Relaxed structures from a DFT study of Re on Rh's site at the intrinsic stacking fault on (111) in Rh (Fm-3m)

They can include metastable forms and reference structures, such as a clean host or a free molecule. Learned potentials proposed many of the starting structures, and made any amorphous part.

A guest at one site (ReRh131), relaxed in r2SCAN:
132
Lattice="8.0634 -4.6554 0 0 9.3109 0 0 0 24.1441" pbc="T T T"
Rh 4.032 -2.327 -0.002
Rh 0 0 0
Rh 2.688 0 0
Rh 5.375 0 -0.002
Rh 1.344 2.327 0
Rh 6.72 2.328 -0.002
Rh 0 4.655 -0.002
Rh 2.688 4.655 -0.002
Rh 5.376 4.655 -0.002
Rh 5.376 -3.104 2.19
Rh 1.344 -0.775 2.193
Rh 4.034 -0.778 2.196
Rh 6.72 -0.776 2.19
Rh 0.001 1.551 2.193
Rh 2.687 1.551 2.193
Rh 5.376 1.552 2.19
Rh 1.344 3.883 2.196
Rh 4.032 3.88 2.19
Rh 6.717 3.878 2.196
Rh 0 6.207 2.19
Rh 2.688 6.207 2.19
Rh 6.721 -3.879 4.387
Rh 2.686 -1.551 4.387
Rh 5.374 -1.551 4.382
Rh 1.344 0.776 4.394
Rh 4.03 0.777 4.387
Rh 6.72 0.776 4.386
Rh 0 3.102 4.387
Rh 2.688 3.102 4.387
Rh 5.378 3.105 4.382
Rh 1.344 5.429 4.382
Rh 4.032 5.431 4.386
Rh 0.001 7.76 4.387
Rh 4.029 -2.327 6.585
Rh 6.71 -2.322 6.567
Rh 0.001 0.001 6.593
Rh 2.686 0.001 6.593
Rh 5.373 0.002 6.585
Rh 1.344 2.326 6.593
Rh 4.041 2.333 6.567
Rh 6.722 2.329 6.585
Rh 0 4.653 6.585
Rh 2.688 4.653 6.585
Rh 5.378 4.657 6.585
Rh 1.344 6.972 6.567
Rh 5.379 -3.103 8.776
Rh 1.344 -0.756 8.811
Rh 4.042 -0.782 8.772
Rh 6.721 -0.779 8.776
Rh 0.018 1.542 8.811
Rh 2.67 1.542 8.811
Rh 5.372 1.552 8.776
Rh 1.344 3.892 8.772
Rh 4.03 3.877 8.776
Rh 6.709 3.874 8.772
Rh 0.002 6.21 8.776
Rh 2.686 6.21 8.776
Rh 6.738 -3.885 10.966
Rh 5.379 -1.554 10.965
Rh 2.683 -1.534 10.966
Re 1.344 0.776 10.989
Rh 4.014 0.771 10.966
Rh 6.72 0.776 10.968
Rh 0.013 3.09 10.966
Rh 2.674 3.09 10.966
Rh 5.373 3.102 10.965
Rh 1.344 5.435 10.965
Rh 4.032 5.431 10.968
Rh 0.005 7.777 10.966
Rh 1.344 -0.776 13.142
Rh 0 1.552 13.142
Rh 2.688 1.552 13.142
Rh 4.042 -0.782 13.184
Rh 6.721 -0.776 13.174
Rh 5.375 1.55 13.174
Rh 8.062 1.553 13.174
Rh 1.344 3.891 13.184
Rh 4.03 3.88 13.174
Rh 6.709 3.874 13.184
Rh 2.689 6.209 13.174
Rh 5.376 6.205 13.174
Rh 5.381 -1.555 15.368
Rh 2.69 -1.547 15.364
Rh 1.344 0.776 15.364
Rh 4.029 0.772 15.364
Rh 6.72 0.776 15.365
Rh 0.005 3.103 15.364
Rh 2.683 3.103 15.364
Rh 5.371 3.101 15.368
Rh 8.061 3.108 15.364
Rh 1.344 5.437 15.368
Rh 4.032 5.431 15.365
Rh 6.723 5.427 15.364
Rh 4.033 -2.328 17.559
Rh 6.72 -2.328 17.555
Rh 0 0 17.555
Rh 2.688 0 17.555
Rh 5.377 -0.001 17.559
Rh 1.344 2.328 17.555
Rh 4.031 2.327 17.555
Rh 6.718 2.327 17.559
Rh 0 4.657 17.559
Rh 2.688 4.657 17.559
Rh 5.374 4.655 17.559
Rh 1.344 6.984 17.555
Rh 5.375 -3.103 19.753
Rh 1.344 -0.775 19.753
Rh 4.031 -0.776 19.755
Rh 6.719 -0.776 19.753
Rh 0.001 1.551 19.753
Rh 2.687 1.551 19.753
Rh 5.376 1.552 19.753
Rh 1.344 3.879 19.755
Rh 4.033 3.88 19.753
Rh 6.72 3.88 19.755
Rh 0 6.206 19.753
Rh 2.688 6.206 19.753
Rh 6.72 -3.879 21.948
Rh 2.687 -1.552 21.948
Rh 5.376 -1.552 21.949
Rh 1.344 0.776 21.947
Rh 4.032 0.776 21.948
Rh 6.72 0.776 21.948
Rh 0 3.103 21.948
Rh 2.688 3.103 21.948
Rh 5.376 3.104 21.949
Rh 1.344 5.431 21.949
Rh 4.032 5.431 21.948
Rh 0 7.759 21.948
Rh 6.72 -2.328 24.141
Rh 4.031 2.327 24.141
Rh 1.344 6.984 24.141

A guest at one site (ReRh131), relaxed in r2SCAN:
132
Lattice="8.0634 -4.6554 0 0 9.3109 0 0 0 24.1441" pbc="T T T"
Rh 2.688 0.001 -0.001
Rh 5.377 -0.001 0.001
Rh 1.345 2.327 -0.001
Rh 4.031 2.327 -0.001
Rh 2.688 4.657 0.001
Rh 8.062 4.654 0.001
Rh 5.376 -3.104 2.192
Rh 1.345 -0.775 2.191
Rh 4.031 -0.775 2.191
Rh 6.718 -0.775 2.189
Rh 0.001 1.552 2.191
Rh 2.688 1.552 2.197
Rh 5.375 1.552 2.191
Rh 1.344 3.879 2.191
Rh 4.032 3.879 2.191
Rh 6.721 3.88 2.189
Rh 0 6.207 2.192
Rh 2.688 6.206 2.189
Rh 6.722 -3.877 4.387
Rh 5.373 -1.551 4.387
Rh 8.055 -1.547 4.371
Rh 1.346 0.777 4.391
Rh 4.03 0.777 4.391
Rh 6.717 0.778 4.387
Rh 2.688 3.101 4.391
Rh 5.384 3.108 4.371
Rh 1.343 5.428 4.387
Rh 4.032 5.428 4.387
Rh 2.688 7.75 4.371
Rh 0.003 7.76 4.387
Rh 4.031 -2.328 6.586
Rh 6.719 -2.327 6.586
Rh 2.688 0.015 6.604
Rh 5.385 -0.005 6.58
Rh 1.357 2.32 6.604
Rh 4.018 2.32 6.604
Rh 6.72 2.329 6.586
Rh -0.001 4.655 6.586
Rh 2.688 4.666 6.58
Rh 5.376 4.655 6.586
Rh 8.054 4.65 6.58
Rh 1.345 6.983 6.586
Rh 5.376 -3.104 8.779
Rh 1.359 -0.751 8.776
Rh 4.016 -0.751 8.776
Rh 6.72 -0.776 8.775
Rh 0.029 1.553 8.776
Re 2.688 1.552 8.802
Rh 5.347 1.553 8.776
Rh 1.358 3.854 8.776
Rh 4.018 3.854 8.776
Rh 6.719 3.879 8.775
Rh 0 6.207 8.779
Rh 2.688 6.208 8.775
Rh 1.342 0.775 10.948
Rh 4.033 0.775 10.948
Rh 2.688 3.105 10.948
Rh 6.719 -3.879 10.962
Rh 5.376 -1.552 10.962
Rh 8.056 -1.547 10.975
Rh 6.72 0.776 10.962
Rh 5.383 3.108 10.975
Rh 1.344 5.432 10.962
Rh 4.032 5.432 10.962
Rh 0 7.759 10.962
Rh 2.688 7.75 10.975
Rh 5.376 -3.104 13.175
Rh 8.062 -3.102 13.176
Rh 4.031 -0.778 13.176
Rh 6.718 -0.775 13.178
Rh 2.688 1.552 13.176
Rh 5.377 1.554 13.176
Rh 1.342 3.88 13.176
Rh 4.034 3.88 13.176
Rh 6.721 3.88 13.178
Rh 0 6.207 13.175
Rh 2.688 6.206 13.178
Rh 1.345 8.533 13.176
Rh 6.721 -3.878 15.364
Rh 2.688 -1.553 15.371
Rh 5.374 -1.551 15.364
Rh 1.345 0.776 15.362
Rh 4.031 0.776 15.362
Rh 6.718 0.777 15.364
Rh -0.001 3.104 15.371
Rh 2.688 3.103 15.362
Rh 5.376 3.104 15.371
Rh 1.343 5.43 15.364
Rh 4.032 5.43 15.364
Rh 0.002 7.76 15.364
Rh 4.032 -2.328 17.557
Rh 6.719 -2.328 17.557
Rh 0 0 17.556
Rh 2.688 0 17.557
Rh 5.375 0 17.556
Rh 1.344 2.328 17.557
Rh 4.031 2.328 17.557
Rh 6.72 2.327 17.557
Rh 0 4.656 17.557
Rh 2.688 4.655 17.556
Rh 5.376 4.656 17.557
Rh 1.344 6.983 17.557
Rh 5.376 -3.104 19.753
Rh 1.344 -0.776 19.754
Rh 4.032 -0.776 19.754
Rh 6.719 -0.776 19.754
Rh 0 1.552 19.754
Rh 2.688 1.552 19.753
Rh 5.375 1.552 19.754
Rh 1.344 3.879 19.754
Rh 4.032 3.879 19.754
Rh 6.72 3.88 19.754
Rh 0 6.207 19.753
Rh 2.688 6.207 19.754
Rh 6.72 -3.879 21.948
Rh 2.688 -1.551 21.948
Rh 5.375 -1.552 21.948
Rh 1.344 0.776 21.948
Rh 4.032 0.776 21.948
Rh 6.719 0.776 21.948
Rh 0.001 3.103 21.948
Rh 2.688 3.103 21.948
Rh 5.375 3.103 21.948
Rh 1.344 5.431 21.948
Rh 4.032 5.431 21.948
Rh 0 7.759 21.948
Rh 4.032 -2.328 24.14
Rh 6.719 -2.328 24.14
Rh 6.72 2.328 24.14
Rh 0 4.655 24.14
Rh 5.376 4.655 24.14
Rh 1.344 6.983 24.14

A guest at one site (ReRh131), relaxed in r2SCAN:
132
Lattice="8.0634 -4.6554 0 0 9.3109 0 0 0 24.1441" pbc="T T T"
Rh 0 0 0.002
Rh 5.376 0 -0.002
Rh 2.688 4.655 -0.002
Rh 5.367 -3.099 2.177
Rh 1.342 -0.775 2.195
Rh 4.029 -0.774 2.193
Rh 6.719 -0.779 2.193
Rh 0 1.549 2.195
Rh 2.697 1.557 2.177
Rh 5.379 1.553 2.193
Rh 1.344 3.876 2.193
Rh 4.034 3.882 2.193
Rh 6.722 3.881 2.195
Rh 0 6.197 2.177
Rh 2.685 6.208 2.193
Rh 6.732 -3.887 4.406
Rh 2.697 -1.557 4.381
Rh 5.375 -1.553 4.388
Rh 1.331 0.769 4.406
Rh 4.031 0.777 4.388
Rh 6.721 0.776 4.388
Rh 0 3.114 4.381
Rh 2.689 3.102 4.388
Rh 5.366 3.098 4.381
Rh 1.342 5.431 4.388
Rh 4.032 5.433 4.388
Rh 0 7.774 4.406
Rh 6.732 -2.35 6.584
Rh 4.031 -2.327 6.584
Re 0 0 6.582
Rh 2.662 0.001 6.584
Rh 5.376 0 6.584
Rh 1.331 2.305 6.584
Rh 4.033 2.328 6.584
Rh 6.733 2.35 6.584
Rh 0 4.654 6.584
Rh 2.688 4.655 6.584
Rh 5.401 4.656 6.584
Rh 1.331 7.005 6.584
Rh 5.366 -3.098 8.78
Rh 1.328 -0.767 8.755
Rh 4.03 -0.776 8.775
Rh 6.721 -0.777 8.775
Rh 0 1.534 8.755
Rh 2.697 1.557 8.78
Rh 5.376 1.553 8.775
Rh 1.343 3.879 8.775
Rh 4.033 3.879 8.775
Rh 6.735 3.889 8.755
Rh 0 6.196 8.78
Rh 2.688 6.209 8.775
Rh 6.722 -3.881 10.961
Rh 2.696 -1.556 10.983
Rh 5.377 -1.553 10.965
Rh 1.342 0.775 10.961
Rh 4.03 0.775 10.965
Rh 6.719 0.778 10.965
Rh 0 3.113 10.983
Rh 2.686 3.103 10.965
Rh 5.368 3.099 10.983
Rh 1.344 5.433 10.965
Rh 4.033 5.43 10.965
Rh 0 7.762 10.961
Rh 5.374 -3.103 13.177
Rh 1.344 -0.776 13.172
Rh 4.032 -0.776 13.18
Rh 6.719 -0.776 13.18
Rh 0 1.552 13.172
Rh 2.689 1.553 13.177
Rh 5.376 1.551 13.18
Rh 1.344 3.88 13.18
Rh 4.031 3.88 13.18
Rh 6.719 3.879 13.172
Rh 0 6.206 13.177
Rh 2.688 6.207 13.18
Rh 6.721 -3.88 15.364
Rh 2.688 -1.552 15.367
Rh 5.375 -1.552 15.366
Rh 1.343 0.775 15.364
Rh 4.032 0.776 15.366
Rh 6.72 0.776 15.366
Rh 0 3.104 15.367
Rh 2.688 3.104 15.366
Rh 5.376 3.104 15.367
Rh 1.344 5.431 15.366
Rh 4.032 5.432 15.366
Rh 0 7.76 15.364
Rh 4.032 -2.328 17.558
Rh 6.72 -2.329 17.558
Rh 0 0 17.555
Rh 2.687 0 17.558
Rh 5.376 0 17.557
Rh 1.344 2.327 17.558
Rh 4.032 2.328 17.558
Rh 6.72 2.328 17.558
Rh 0 4.656 17.558
Rh 2.688 4.655 17.557
Rh 5.376 4.656 17.558
Rh 1.343 6.984 17.558
Rh 5.376 -3.104 19.753
Rh 1.344 -0.776 19.755
Rh 4.032 -0.776 19.754
Rh 6.72 -0.776 19.754
Rh 0 1.552 19.755
Rh 2.688 1.552 19.753
Rh 5.375 1.552 19.754
Rh 1.344 3.88 19.754
Rh 4.032 3.879 19.754
Rh 6.72 3.88 19.755
Rh 0 6.207 19.753
Rh 2.688 6.207 19.754
Rh 6.721 -3.88 21.949
Rh 5.375 -1.552 21.946
Rh 1.343 0.775 21.949
Rh 4.032 0.776 21.946
Rh 6.72 0.776 21.946
Rh 2.688 3.103 21.946
Rh 1.344 5.431 21.946
Rh 4.032 5.432 21.946
Rh 0 7.76 21.949
Rh 2.689 -1.553 21.951
Rh 0 3.106 21.951
Rh 5.374 3.103 21.951
Rh 4.03 -2.326 24.138
Rh 6.719 -2.328 24.141
Rh 2.687 0.001 24.141
Rh 1.344 2.327 24.141
Rh 4.034 2.329 24.138
Rh 6.72 2.328 24.141
Rh 0 4.653 24.138
Rh 5.376 4.656 24.141
Rh 1.343 6.983 24.141

A guest at one site (ReRh131), relaxed in r2SCAN:
132
Lattice="8.0634 -4.6554 0 0 9.3109 0 0 0 24.1441" pbc="T T T"
Rh 4.03 -2.327 -0.001
Rh 6.721 -2.327 -0.001
Rh 2.688 0.014 0.018
Rh 1.356 2.321 0.018
Rh 4.02 2.321 0.018
Rh 6.718 2.329 -0.001
Rh 0 4.654 -0.001
Rh 5.376 4.654 -0.001
Rh 1.345 6.984 -0.001
Rh 5.376 -3.104 2.192
Rh 1.357 -0.753 2.192
Rh 4.018 -0.753 2.192
Rh 6.72 -0.776 2.193
Rh 0.026 1.552 2.192
Re 2.688 1.552 2.191
Rh 5.349 1.552 2.192
Rh 1.357 3.857 2.192
Rh 4.018 3.857 2.192
Rh 6.719 3.879 2.193
Rh 0 6.207 2.192
Rh 2.688 6.208 2.193
Rh 6.72 -3.881 4.386
Rh 5.376 -1.551 4.386
Rh 8.054 -1.547 4.391
Rh 1.357 0.783 4.368
Rh 4.019 0.783 4.368
Rh 6.719 0.775 4.386
Rh 2.688 3.089 4.368
Rh 5.385 3.109 4.391
Rh 1.345 5.431 4.386
Rh 4.03 5.431 4.386
Rh 2.688 7.749 4.391
Rh -0.001 7.76 4.386
Rh 4.032 -2.324 6.584
Rh 6.722 -2.33 6.584
Rh 2.688 0.002 6.581
Rh 5.385 -0.005 6.601
Rh 1.346 2.327 6.581
Rh 4.03 2.327 6.581
Rh 6.717 2.326 6.584
Rh 0.003 4.654 6.584
Rh 2.688 4.666 6.601
Rh 5.372 4.654 6.584
Rh 8.054 4.65 6.601
Rh 1.344 6.987 6.584
Rh 5.376 -3.104 8.776
Rh 1.344 -0.775 8.778
Rh 4.032 -0.775 8.778
Rh 6.722 -0.778 8.781
Rh 0.001 1.551 8.778
Rh 2.688 1.552 8.771
Rh 5.375 1.551 8.778
Rh 1.345 3.879 8.778
Rh 4.031 3.879 8.778
Rh 6.717 3.878 8.781
Rh 0 6.207 8.776
Rh 2.688 6.211 8.781
Rh 6.72 -3.88 10.968
Rh 5.375 -1.551 10.968
Rh 8.062 -1.551 10.963
Rh 1.345 0.777 10.964
Rh 4.031 0.777 10.964
Rh 6.719 0.776 10.968
Rh 2.688 3.102 10.964
Rh 5.377 3.105 10.963
Rh 1.344 5.431 10.968
Rh 4.031 5.431 10.968
Rh 0 7.76 10.968
Rh 2.688 7.757 10.963
Rh 5.376 -3.104 13.176
Rh 1.344 -0.776 13.175
Rh 4.032 -0.776 13.175
Rh 6.719 -0.776 13.177
Rh 0 1.552 13.175
Rh 2.688 1.552 13.172
Rh 5.375 1.552 13.175
Rh 1.344 3.879 13.175
Rh 4.031 3.879 13.175
Rh 6.72 3.88 13.177
Rh 0 6.207 13.176
Rh 2.688 6.207 13.177
Rh 6.72 -3.879 15.365
Rh 2.688 -1.551 15.364
Rh 5.376 -1.552 15.365
Rh 1.344 0.776 15.365
Rh 4.032 0.776 15.365
Rh 6.72 0.776 15.365
Rh 0.001 3.103 15.364
Rh 2.688 3.104 15.365
Rh 5.375 3.103 15.364
Rh 1.344 5.431 15.365
Rh 4.032 5.431 15.365
Rh 0 7.759 15.365
Rh 4.031 -2.328 17.554
Rh 6.72 -2.327 17.554
Rh 2.688 0.001 17.557
Rh 5.377 -0.001 17.559
Rh 1.345 2.327 17.557
Rh 4.031 2.327 17.557
Rh 6.72 2.328 17.554
Rh 0 4.655 17.554
Rh 2.688 4.657 17.559
Rh 5.376 4.655 17.554
Rh 8.062 4.655 17.559
Rh 1.344 6.983 17.554
Rh 6.717 -0.774 19.75
Rh 6.722 3.881 19.75
Rh 2.688 6.204 19.75
Rh 5.376 -3.104 19.753
Rh 1.345 -0.776 19.752
Rh 4.031 -0.776 19.752
Rh 0 1.552 19.752
Rh 2.688 1.552 19.758
Rh 5.375 1.552 19.752
Rh 1.344 3.879 19.752
Rh 4.032 3.879 19.752
Rh 0 6.207 19.753
Rh 6.722 -3.878 21.949
Rh 5.373 -1.55 21.949
Rh 8.055 -1.547 21.932
Rh 6.717 0.778 21.949
Rh 5.384 3.109 21.932
Rh 1.344 5.428 21.949
Rh 4.032 5.428 21.949
Rh 2.688 7.749 21.932
Rh 0.003 7.76 21.949
Rh 1.346 0.777 21.952
Rh 4.03 0.777 21.952
Rh 2.688 3.101 21.952
Rh 5.385 -0.005 24.138
Rh 2.688 4.666 24.138
Rh 8.054 4.65 24.138

A guest at one site (ReRh131), relaxed in r2SCAN:
132
Lattice="8.0634 -4.6554 0 0 9.3109 0 0 0 24.1441" pbc="T T T"
Rh 6.733 -2.35 -0.002
Rh 4.032 -2.328 -0.002
Re 0 0 -0.002
Rh 2.662 0 -0.002
Rh 5.376 0 -0.002
Rh 1.331 2.305 -0.002
Rh 4.032 2.328 -0.002
Rh 6.733 2.35 -0.002
Rh 0 4.655 -0.002
Rh 2.688 4.655 -0.002
Rh 5.402 4.655 -0.002
Rh 1.331 7.006 -0.002
Rh 5.366 -3.098 2.197
Rh 1.331 -0.769 2.173
Rh 4.031 -0.777 2.191
Rh 6.721 -0.776 2.191
Rh 0 1.537 2.173
Rh 2.697 1.557 2.197
Rh 5.375 1.553 2.191
Rh 1.342 3.879 2.191
Rh 4.033 3.878 2.191
Rh 6.732 3.887 2.173
Rh 0 6.197 2.197
Rh 2.688 6.209 2.191
Rh 6.722 -3.881 4.383
Rh 2.697 -1.557 4.403
Rh 5.379 -1.553 4.387
Rh 1.342 0.775 4.383
Rh 4.029 0.774 4.387
Rh 6.719 0.779 4.387
Rh 0 3.114 4.403
Rh 2.685 3.102 4.387
Rh 5.366 3.098 4.403
Rh 1.344 5.435 4.387
Rh 4.034 5.429 4.387
Rh 0 7.761 4.383
Rh 4.033 -2.329 6.589
Rh 6.721 -2.328 6.586
Rh 0 0 6.58
Rh 2.687 -0.001 6.586
Rh 5.376 0 6.585
Rh 1.343 2.328 6.586
Rh 4.03 2.327 6.589
Rh 6.719 2.329 6.586
Rh 0 4.657 6.589
Rh 2.688 4.655 6.585
Rh 5.376 4.655 6.586
Rh 1.344 6.984 6.586
Rh 5.374 -3.103 8.773
Rh 1.343 -0.776 8.776
Rh 4.032 -0.776 8.779
Rh 6.72 -0.776 8.779
Rh 0 1.551 8.776
Rh 2.69 1.553 8.773
Rh 5.375 1.552 8.779
Rh 1.344 3.88 8.779
Rh 4.031 3.879 8.779
Rh 6.72 3.88 8.776
Rh 0 6.205 8.773
Rh 2.688 6.207 8.779
Rh 6.72 -3.88 10.964
Rh 2.687 -1.551 10.967
Rh 5.376 -1.552 10.966
Rh 1.343 0.776 10.964
Rh 4.031 0.776 10.966
Rh 6.72 0.776 10.966
Rh 0 3.102 10.967
Rh 2.688 3.103 10.966
Rh 5.377 3.104 10.967
Rh 1.344 5.431 10.966
Rh 4.032 5.432 10.966
Rh 0 7.76 10.964
Rh 5.377 -3.104 13.174
Rh 1.343 -0.776 13.176
Rh 4.031 -0.776 13.175
Rh 6.72 -0.776 13.175
Rh 0 1.551 13.176
Rh 2.687 1.551 13.174
Rh 5.376 1.552 13.175
Rh 1.344 3.879 13.175
Rh 4.032 3.879 13.175
Rh 6.72 3.88 13.176
Rh 0 6.209 13.174
Rh 2.688 6.208 13.175
Rh 6.72 -3.88 15.365
Rh 2.69 -1.553 15.368
Rh 5.375 -1.552 15.362
Rh 1.343 0.776 15.365
Rh 4.032 0.776 15.362
Rh 6.72 0.776 15.362
Rh 0 3.106 15.368
Rh 2.688 3.104 15.362
Rh 5.374 3.103 15.368
Rh 1.344 5.431 15.362
Rh 4.031 5.432 15.362
Rh 0 7.76 15.365
Rh 4.03 -2.327 17.552
Rh 6.719 -2.329 17.555
Rh 0 0 17.561
Rh 2.687 0.001 17.555
Rh 5.376 0 17.556
Rh 1.344 2.327 17.555
Rh 4.033 2.329 17.552
Rh 6.721 2.328 17.555
Rh 0 4.653 17.552
Rh 2.688 4.655 17.556
Rh 5.376 4.656 17.555
Rh 1.343 6.983 17.555
Rh 5.366 -3.098 19.738
Rh 2.697 1.557 19.738
Rh 0 6.196 19.738
Rh 1.342 -0.775 19.757
Rh 4.029 -0.774 19.754
Rh 6.719 -0.779 19.754
Rh 0 1.55 19.757
Rh 5.379 1.553 19.754
Rh 1.344 3.876 19.754
Rh 4.034 3.882 19.754
Rh 6.722 3.881 19.757
Rh 2.685 6.209 19.754
Rh 2.697 -1.557 21.944
Rh 5.375 -1.553 21.95
Rh 4.031 0.777 21.95
Rh 6.721 0.776 21.95
Rh 0 3.114 21.944
Rh 2.688 3.102 21.95
Rh 5.366 3.098 21.944
Rh 1.342 5.432 21.95
Rh 4.033 5.432 21.95
Rh 6.732 -3.887 21.968
Rh 1.331 0.769 21.968
Rh 0 7.774 21.968
